Relaxed structures: R-3m NaInS2(10-11) on R-3m YOF(0001)

4 cells of NaInS2(10-11) on 8 of YOF(0001), with [1-210] along [1-210]; the film is strained by −0.6% and −1.5% in the plane and +1.0% along its normal. The learned potential PET-MAD placed the film on the substrate, for up to three pairs of terminations. DFT then relaxed up to 6 Å on each side of the interface, with the rest of the substrate held and the rest of the film rigid, and the same atoms of each slab alone.

The interface (48 F, 24 In, 24 Na, 48 O, 48 S and 48 Y atoms), relaxed in r2SCAN+rVV10:
240
Lattice="-7.5721 0 0 3.786 -13.1152 0 0 0 51.84" pbc="T T F"
F -1.89 -12.018 6.73
F 1.896 -12.018 6.73
F -3.784 -8.74 6.73
F 0.002 -8.74 6.73
F -5.676 -5.461 6.73
F -1.891 -5.461 6.73
F -3.784 -2.182 6.73
F 0.002 -2.182 6.73
Y -3.786 -10.93 7.793
Y 0 -10.93 7.793
Y -1.893 -7.651 7.793
Y 1.893 -7.651 7.793
Y -3.786 -4.372 7.793
Y 0 -4.372 7.793
Y -5.679 -1.093 7.793
Y -1.893 -1.093 7.793
O -1.891 -9.836 8.364
O 1.895 -9.836 8.364
O -3.784 -6.558 8.364
O 0.002 -6.558 8.364
O -5.678 -3.279 8.364
O -1.891 -3.279 8.364
O -7.571 0 8.364
O -3.785 0 8.364
O -3.786 -10.929 10.049
O 0.001 -10.929 10.049
O -1.893 -7.65 10.049
O 1.894 -7.65 10.049
O -3.786 -4.371 10.049
O 0 -4.371 10.049
O -5.678 -1.092 10.049
O -1.893 -1.092 10.049
Y -1.894 -9.836 10.611
Y 1.892 -9.836 10.611
Y -3.787 -6.557 10.611
Y -0.001 -6.557 10.611
Y -5.68 -3.278 10.611
Y -1.894 -3.278 10.611
Y -3.787 0.001 10.611
Y -0.001 0.001 10.611
F -1.893 -12.022 11.671
F 1.893 -12.022 11.671
F -3.786 -8.743 11.671
F 0 -8.743 11.671
F -5.679 -5.465 11.671
F -1.893 -5.465 11.671
F -3.786 -2.186 11.671
F 0 -2.186 11.671
F -1.893 -9.836 13.027
F 1.893 -9.836 13.027
F -3.786 -6.558 13.027
F 0 -6.558 13.027
F -5.679 -3.279 13.027
F -1.893 -3.279 13.027
F -3.786 0 13.027
F 0 0 13.027
Y -1.893 -12.022 14.073
Y 1.893 -12.022 14.073
Y -3.786 -8.743 14.073
Y 0 -8.743 14.073
Y -5.679 -5.465 14.073
Y -1.893 -5.465 14.073
Y -3.786 -2.186 14.073
Y 0 -2.186 14.073
O -3.786 -10.929 14.629
O 0 -10.929 14.629
O -1.893 -7.65 14.629
O 1.893 -7.65 14.629
O -3.786 -4.372 14.629
O 0 -4.372 14.629
O -5.679 -1.093 14.629
O -1.893 -1.093 14.629
O -1.893 -12.022 16.346
O 1.893 -12.022 16.346
O -3.786 -8.743 16.346
O 0 -8.743 16.346
O -5.679 -5.465 16.346
O -1.893 -5.465 16.346
O -3.786 -2.186 16.346
O 0 -2.186 16.346
Y -3.786 -10.929 16.902
Y 0 -10.929 16.902
Y -1.893 -7.65 16.902
Y 1.893 -7.65 16.902
Y -3.786 -4.372 16.902
Y 0 -4.372 16.902
Y -5.679 -1.093 16.902
Y -1.893 -1.093 16.902
F -1.893 -9.836 17.948
F 1.893 -9.836 17.948
F -3.786 -6.558 17.948
F 0 -6.558 17.948
F -5.679 -3.279 17.948
F -1.893 -3.279 17.948
F -3.786 0 17.948
F 0 0 17.948
F -3.79 -10.928 19.319
F 0.016 -10.929 19.316
F -1.872 -7.658 19.31
F 1.915 -7.651 19.294
F -3.806 -4.374 19.318
F 0.005 -4.369 19.317
F -5.705 -1.103 19.311
F -1.911 -1.088 19.293
Y -1.86 -9.835 20.329
Y -5.714 -3.291 20.343
Y -1.928 -3.297 20.348
Y -0.014 -13.107 20.364
Y 3.768 -13.099 20.379
Y 1.934 -9.864 20.365
Y -3.767 -6.541 20.379
Y 0.005 -6.548 20.369
O -1.904 -12.032 20.908
O -3.767 -8.715 20.911
O 0.075 -8.729 20.905
O -5.673 -5.511 20.948
O -1.879 -5.471 20.918
O -3.811 -2.168 20.897
O -0.066 -2.157 20.914
O 1.874 -12.066 20.959
O -1.825 -9.837 22.5
O -5.75 -3.306 22.511
O 1.997 -9.924 22.615
O -1.983 -3.338 22.596
O -3.77 -13.057 22.712
O -0.057 -13.095 22.681
O -3.718 -6.507 22.703
O -0.043 -6.532 22.683
Y -3.728 -8.738 23.137
Y 0.09 -8.749 23.12
Y -3.852 -2.195 23.118
Y -0.074 -2.184 23.129
Y -1.885 -11.949 23.203
Y -5.695 -5.472 23.23
Y 1.859 -12.059 23.295
Y -1.875 -5.424 23.288
F 1.964 -7.756 24.125
F 0 -10.741 24.23
F -0.014 -4.18 24.231
F -1.978 -1.222 24.158
F -4.098 -4.116 24.347
F -3.42 -10.624 24.396
F -1.743 -8.067 24.408
F -5.802 -1.521 24.397
Na -1.813 -9.828 25.8
Na -5.65 -3.244 25.803
S -1.184 -12.366 26.322
S 2.523 -12.171 26.314
S -2.606 -5.724 26.287
S 1.205 -5.729 26.357
In -4.564 -7.034 27.385
In -0.787 -6.925 27.41
In -2.959 -0.487 27.4
In -6.89 -0.311 27.379
S 0.873 -8.744 28.045
S -0.879 -2.182 28.021
S -2.863 -8.781 28.097
S -4.673 -2.226 28.12
Na 2.749 -10.673 28.739
Na -2.777 -4.151 28.692
Na -0.95 -10.744 28.865
Na 0.988 -4.16 28.871
S -2.896 -12.6 29.776
S 0.915 -12.629 29.771
S -4.674 -6.075 29.761
S -0.915 -6.041 29.788
In 0.964 -7.738 30.523
In -4.749 -1.174 30.544
In -0.96 -1.185 30.539
In -2.823 -7.732 30.564
S -4.731 -9.319 31.386
S -0.945 -9.319 31.386
S -6.624 -2.762 31.386
S -2.838 -2.762 31.386
Na -2.837 -11.269 32.18
Na 0.949 -11.269 32.18
Na -4.73 -4.712 32.18
Na -0.944 -4.712 32.18
S -2.838 -6.66 32.977
S 0.948 -6.66 32.977
S -4.731 -0.102 32.977
S -0.945 -0.102 32.977
In -4.731 -8.258 33.821
In -0.945 -8.258 33.821
In -6.624 -1.701 33.821
In -2.838 -1.701 33.821
S -2.838 -9.856 34.67
S 0.948 -9.856 34.67
S -4.731 -3.298 34.67
S -0.945 -3.298 34.67
Na -0.944 -11.805 35.464
Na 2.842 -11.805 35.464
Na -2.837 -5.248 35.464
Na 0.949 -5.248 35.464
S -4.731 -7.196 36.261
S -0.945 -7.196 36.261
S -6.624 -0.639 36.261
S -2.838 -0.639 36.261
In -2.838 -8.795 37.105
In 0.948 -8.795 37.105
In -4.731 -2.237 37.105
In -0.945 -2.237 37.105
S -0.945 -10.392 37.953
S 2.841 -10.392 37.953
S -2.838 -3.835 37.953
S 0.948 -3.835 37.953
Na -2.837 -12.342 38.747
Na 0.949 -12.342 38.747
Na -4.73 -5.784 38.747
Na -0.944 -5.784 38.747
S -2.838 -7.733 39.544
S 0.948 -7.733 39.544
S -4.731 -1.175 39.544
S -0.945 -1.175 39.544
In -4.73 -9.314 40.368
In -0.945 -9.322 40.397
In -6.623 -2.757 40.368
In -2.838 -2.764 40.397
S -2.859 -10.987 41.147
S 0.969 -10.996 41.145
S -4.752 -4.429 41.147
S -0.924 -4.439 41.145
Na -0.912 -12.913 42.137
Na -2.805 -6.356 42.137
Na 2.809 -12.893 42.155
Na 0.916 -6.335 42.155
S -4.75 -8.291 42.888
S -0.925 -8.34 42.852
S -2.818 -1.782 42.852
S -6.643 -1.733 42.888
In 0.935 -10.12 43.532
In -2.811 -10.047 43.523
In -0.958 -3.562 43.532
In -4.704 -3.49 43.523
S -0.959 -11.382 44.608
S -2.852 -4.824 44.608
S 2.874 -11.258 44.682
S 0.981 -4.701 44.682
Na -4.766 -6.672 45.095
Na -6.659 -0.114 45.095

The strained slab of R-3m NaInS2(10-11) alone (24 In, 24 Na and 48 S atoms), relaxed in r2SCAN+rVV10:
96
Lattice="-7.5721 0 0 3.786 -13.1152 0 0 0 33.6" pbc="T T F"
Na -2.806 -10.394 7.106
Na -4.7 -3.837 7.106
S -0.97 -12.347 7.607
S -2.863 -5.79 7.607
S 2.861 -12.26 7.651
S 0.967 -5.701 7.65
In -4.753 -7.016 8.744
In -0.93 -6.953 8.735
In -6.645 -0.458 8.745
In -2.823 -0.396 8.735
S -2.823 -8.773 9.369
S 0.926 -8.722 9.417
S -4.715 -2.216 9.369
S -0.967 -2.166 9.417
Na -0.917 -10.729 10.104
Na 2.808 -10.711 10.112
Na -2.809 -4.172 10.102
Na 0.916 -4.154 10.114
S -2.822 -12.63 11.118
S 0.928 -12.62 11.118
S -4.715 -6.072 11.118
S -0.965 -6.063 11.118
In -2.841 -7.747 11.893
In 0.945 -7.742 11.868
In -4.734 -1.189 11.893
In -0.948 -1.184 11.868
S -4.735 -9.33 12.723
S -0.949 -9.33 12.723
S -6.628 -2.772 12.723
S -2.842 -2.772 12.723
Na -2.842 -11.28 13.517
Na 0.945 -11.28 13.517
Na -4.734 -4.722 13.517
Na -0.948 -4.722 13.517
S -2.842 -6.67 14.313
S 0.944 -6.67 14.313
S -4.735 -0.113 14.313
S -0.949 -0.113 14.313
In -4.735 -8.269 15.158
In -0.949 -8.269 15.158
In -6.628 -1.711 15.158
In -2.842 -1.711 15.158
S -2.842 -9.866 16.006
S 0.944 -9.866 16.006
S -4.735 -3.309 16.006
S -0.949 -3.309 16.006
Na -0.949 -11.816 16.8
Na 2.837 -11.816 16.8
Na -2.841 -5.258 16.8
Na 0.944 -5.258 16.8
S -4.735 -7.207 17.597
S -0.949 -7.207 17.597
S -6.628 -0.649 17.597
S -2.842 -0.649 17.597
In -2.842 -8.805 18.441
In 0.944 -8.805 18.441
In -4.735 -2.247 18.441
In -0.949 -2.247 18.441
S -0.949 -10.403 19.29
S 2.837 -10.403 19.29
S -2.842 -3.845 19.29
S 0.944 -3.845 19.29
Na -2.841 -12.352 20.084
Na 0.944 -12.352 20.084
Na -4.734 -5.795 20.084
Na -0.949 -5.795 20.084
S -2.842 -7.743 20.881
S 0.944 -7.743 20.881
S -4.735 -1.185 20.881
S -0.949 -1.185 20.881
In -4.734 -9.325 21.705
In -0.949 -9.333 21.733
In -6.628 -2.767 21.705
In -2.842 -2.775 21.733
S -2.863 -10.997 22.483
S 0.965 -11.007 22.482
S -4.756 -4.439 22.483
S -0.928 -4.449 22.482
Na -0.916 -12.924 23.473
Na 2.805 -12.903 23.491
Na -2.809 -6.366 23.473
Na 0.912 -6.346 23.491
S -0.929 -8.351 24.189
S -4.754 -8.301 24.225
S -2.822 -1.793 24.189
S -6.647 -1.744 24.225
In -2.815 -10.058 24.86
In 0.931 -10.13 24.869
In -0.962 -3.573 24.869
In -4.708 -3.5 24.86
S -0.963 -11.393 25.944
S -2.856 -4.835 25.944
S 2.87 -11.269 26.019
S 0.977 -4.711 26.019
Na -4.77 -6.682 26.431
Na -6.663 -0.125 26.431
